Relaxed structures: Pm-3m LaAlO3(110) on Pm-3m Ca3PN(110)

3 cells of LaAlO3(110) on 2 of Ca3PN(110), with [1-11] along [1-10]; the film is strained by +1.6% and +1.6% in the plane and −0.6% along its normal. The learned potential PET-MAD placed the film on the substrate, for up to three pairs of terminations. DFT then relaxed up to 6 Å on each side of the interface, with the rest of the substrate held and the rest of the film rigid, and the same atoms of each slab alone.

The interface (21 Al, 42 Ca, 21 La, 14 N, 63 O and 14 P atoms), relaxed in r2SCAN+rVV10:
175
Lattice="0 6.6432 0 -9.3948 0 0 0 0 56" pbc="T T F"
Ca -7.052 5.434 7.026
Ca -2.354 5.434 7.026
Ca -4.7 3.083 8.061
Ca -0.003 3.083 8.061
N -7.05 3.471 8.087
N -2.353 3.471 8.087
P -4.705 6.525 8.372
P -0.007 6.525 8.372
Ca -7.047 1.42 9.549
Ca -2.349 1.42 9.549
Ca -7.047 4.696 10.053
Ca -2.349 4.696 10.053
N -7.048 6.624 11.442
N -2.351 6.624 11.442
Ca -4.698 0.044 11.453
Ca 0 0.044 11.453
P -4.704 3.273 11.516
P -0.007 3.273 11.516
Ca -7.046 1.661 13.097
Ca -2.349 1.661 13.097
Ca -7.046 4.982 13.097
Ca -2.349 4.982 13.097
P -4.697 0 14.758
P 0 0 14.758
N -7.046 3.322 14.758
Ca -4.697 3.322 14.758
N -2.349 3.322 14.758
Ca 0 3.322 14.758
Ca -7.046 1.661 16.418
Ca -2.349 1.661 16.418
Ca -7.046 4.982 16.418
Ca -2.349 4.982 16.418
N -7.046 0 18.079
Ca -4.697 0 18.079
N -2.349 0 18.079
Ca 0 0 18.079
P -4.697 3.322 18.079
P 0 3.322 18.079
Ca -7.046 1.661 19.74
Ca -2.349 1.661 19.74
Ca -7.046 4.982 19.74
Ca -2.349 4.982 19.74
P -4.697 0 21.401
P 0 0 21.401
N -7.046 3.322 21.401
Ca -4.697 3.322 21.401
N -2.349 3.322 21.401
Ca 0 3.322 21.401
Ca -7.046 1.661 23.062
Ca -2.349 1.661 23.062
Ca -7.046 4.982 23.062
Ca -2.349 4.982 23.062
Ca -4.701 0.19 24.608
P -4.672 3.251 24.553
P 0 3.324 24.75
N -7.037 6.634 24.768
N -2.392 6.583 24.752
Ca -0.019 6.521 24.887
Ca -6.632 4.747 26.14
Ca -2.693 4.778 26.224
Ca -2.43 1.512 26.523
Ca -7.07 1.574 26.489
P -4.655 6.604 27.807
P -0.201 0.24 27.932
Ca -9.267 3.314 28.034
N -7.035 3.612 28.074
N -2.483 3.199 28.268
Ca -4.929 2.908 28.666
Ca -7.179 5.781 29.005
Ca -2.142 5.246 29.25
La -2.053 2.003 30.11
O -0.499 3.695 30.418
O -4.333 2.419 30.868
O -3.093 5.62 31.167
O -7.259 6.175 31.176
La -8.419 4.151 32.071
O -0.381 6.448 32.105
La -5.061 6.504 32.085
O -6.86 2.052 32.157
Al -8.187 0.712 32.297
Al -5.262 2.855 32.251
Al -1.887 5.604 32.401
O -5.62 4.377 33.077
O -1.283 4.263 33.421
O -9.062 1.969 33.454
O -4.529 1.967 33.6
O -2.853 6.367 33.659
O -7.533 6.485 33.715
Al -0.51 3.082 34.718
O -8.212 4.154 34.747
Al -3.605 0.907 34.865
La -6.794 1.961 34.897
La -3.57 4.192 34.901
Al -6.742 5.355 34.883
O -5.175 6.388 34.91
La -0.488 6.524 34.898
O -2.06 2.027 34.969
O -9.066 1.978 36.142
O -5.924 4.155 36.075
O -1.21 4.25 36.126
O -4.393 1.976 36.215
O -2.833 6.429 36.223
O -7.517 6.363 36.259
Al -8.305 0.89 37.503
O -6.74 1.997 37.503
La -2.042 1.997 37.503
Al -5.174 3.104 37.503
La -8.305 4.212 37.503
O -3.608 4.212 37.503
Al -2.042 5.319 37.503
La -5.174 6.426 37.503
O -0.476 6.426 37.503
O -9.088 1.997 38.829
O -4.391 1.997 38.829
O -5.957 4.212 38.829
O -1.259 4.212 38.829
O -7.523 6.426 38.829
O -2.825 6.426 38.829
Al -3.608 0.89 40.156
La -6.74 1.997 40.156
O -2.042 1.997 40.156
Al -0.476 3.104 40.156
O -8.305 4.212 40.156
La -3.608 4.212 40.156
Al -6.74 5.319 40.156
O -5.174 6.426 40.156
La -0.476 6.426 40.156
O -9.088 1.997 41.482
O -4.391 1.997 41.482
O -5.957 4.212 41.482
O -1.259 4.212 41.482
O -7.523 6.426 41.482
O -2.825 6.426 41.482
Al -8.305 0.89 42.809
O -6.74 1.997 42.809
La -2.042 1.997 42.809
Al -5.174 3.104 42.809
La -8.305 4.212 42.809
O -3.608 4.212 42.809
Al -2.042 5.319 42.809
La -5.174 6.426 42.809
O -0.476 6.426 42.809
O -4.341 1.93 44.047
O -1.209 4.144 44.047
O -7.473 6.359 44.047
O -9.05 1.948 44.201
O -5.919 4.162 44.201
O -2.787 6.376 44.201
La -6.76 2.022 45.444
La -3.628 4.236 45.444
La -0.497 6.45 45.444
Al -3.608 0.892 45.465
O -2.029 1.978 45.469
Al -0.476 3.107 45.465
O -8.292 4.193 45.469
Al -6.74 5.321 45.465
O -5.16 6.407 45.469
O -4.463 2.105 46.583
O -1.332 4.319 46.583
O -7.595 6.534 46.583
O -9.137 2.068 46.968
O -6.005 4.283 46.968
O -2.874 6.497 46.968
Al -8.216 0.763 48.036
Al -5.085 2.978 48.036
Al -1.953 5.192 48.036
O -6.802 2.082 48.162
La -2.095 2.074 48.166
La -8.358 4.289 48.166
O -3.67 4.296 48.162
La -5.227 6.503 48.166
O -0.539 6.511 48.162
O -4.218 1.752 49.108
O -1.086 3.967 49.108
O -7.349 6.181 49.108

The strained slab of Pm-3m LaAlO3(110) alone (21 Al, 21 La and 63 O atoms), relaxed in r2SCAN+rVV10:
105
Lattice="0 6.6432 0 -9.3948 0 0 0 0 32" pbc="T T F"
O -7.403 0.246 6.99
O -9.201 2.897 7.008
O -4.099 2.297 7.131
O -0.808 0.137 7.766
O -3.589 4.896 7.843
Al -8.168 1.664 7.892
La -5.302 0.475 7.972
La -1.881 2.435 7.959
La -8.311 4.938 7.963
O -6.631 2.695 8.116
Al -4.944 3.562 8.16
Al -2.159 5.824 8.332
O -5.907 4.929 9.143
O -1.277 4.635 9.304
O -2.89 0.392 9.389
O -7.566 0.428 9.484
O -9.088 2.401 9.479
O -4.387 2.75 9.66
O -8.274 4.746 10.629
La -6.763 2.554 10.704
Al -0.455 3.624 10.707
Al -6.719 5.904 10.667
O -5.188 0.394 10.755
La -0.379 0.399 10.768
Al -3.594 1.474 10.778
O -1.992 2.511 10.802
La -3.627 4.763 10.841
O -5.905 4.738 11.969
O -1.226 4.776 12.028
O -7.523 0.282 12.099
O -2.823 0.307 12.062
O -9.043 2.571 12.085
O -4.315 2.528 12.17
La -5.155 0.344 13.395
O -0.457 0.344 13.395
Al -8.286 1.451 13.395
O -6.72 2.558 13.395
La -2.023 2.558 13.395
Al -5.155 3.665 13.395
La -8.286 4.772 13.395
O -3.589 4.772 13.395
Al -2.023 5.88 13.395
O -7.503 0.344 14.722
O -2.806 0.344 14.722
O -9.069 2.558 14.722
O -4.372 2.558 14.722
O -5.938 4.772 14.722
O -1.24 4.772 14.722
O -5.155 0.344 16.048
La -0.457 0.344 16.048
Al -3.589 1.451 16.048
La -6.72 2.558 16.048
O -2.023 2.558 16.048
Al -0.457 3.665 16.048
O -8.286 4.772 16.048
La -3.589 4.772 16.048
Al -6.72 5.88 16.048
O -7.503 0.344 17.375
O -2.806 0.344 17.375
O -9.069 2.558 17.375
O -4.372 2.558 17.375
O -5.938 4.772 17.375
O -1.24 4.772 17.375
La -5.155 0.344 18.701
O -0.457 0.344 18.701
Al -8.286 1.451 18.701
O -6.72 2.558 18.701
La -2.023 2.558 18.701
Al -5.155 3.665 18.701
La -8.286 4.772 18.701
O -3.589 4.772 18.701
Al -2.023 5.88 18.701
O -7.453 0.276 19.939
O -4.322 2.491 19.939
O -1.19 4.705 19.939
O -2.768 0.294 20.093
O -9.031 2.509 20.093
O -5.9 4.723 20.093
La -0.478 0.368 21.337
La -6.741 2.583 21.337
La -3.609 4.797 21.337
O -5.141 0.325 21.361
Al -3.589 1.453 21.357
O -2.009 2.539 21.361
Al -0.457 3.668 21.357
O -8.273 4.754 21.361
Al -6.721 5.882 21.357
O -7.576 0.452 22.475
O -4.444 2.666 22.475
O -1.313 4.88 22.475
O -2.854 0.415 22.86
O -9.118 2.629 22.86
O -5.986 4.844 22.86
Al -8.197 1.325 23.928
Al -5.065 3.539 23.928
Al -1.934 5.753 23.928
La -5.208 0.421 24.058
O -0.519 0.429 24.054
O -6.783 2.643 24.054
La -2.076 2.635 24.058
La -8.339 4.85 24.058
O -3.651 4.857 24.054
O -7.33 0.099 25
O -4.198 2.313 25
O -1.067 4.528 25
